Relaxed structures: NiGa with Co on 1 of 10 Ni sites

The cell and atoms relaxed within their starting symmetry. The learned potential PET-MAD chose the sites of any additives.

The crystal (CoGa10Ni9), relaxed in r2SCAN:
{"group": "P-1", "cell": {"a": 6.434, "b": 6.439, "c": 6.441, "alpha": 90.04, "beta": 101.53, "gamma": 113.57}, "sites": [["Co", "1a", 0, 0, 0], ["Ga", "2i", 0.2487, 0.1991, 0.3516], ["Ga", "2i", 0.2499, 0.4019, 0.9514], ["Ga", "2i", 0.2506, 0.798, 0.1491], ["Ga", "2i", 0.2509, 0.0017, 0.7487], ["Ga", "2i", 0.2511, 0.6003, 0.5494], ["Ni", "1f", 0.5, 0, 0.5], ["Ni", "2i", 0.0008, 0.797, 0.3951], ["Ni", "2i", 0.0038, 0.6062, 0.7972], ["Ni", "2i", 0.4968, 0.1997, 0.1005], ["Ni", "2i", 0.4993, 0.4006, 0.6987]]}
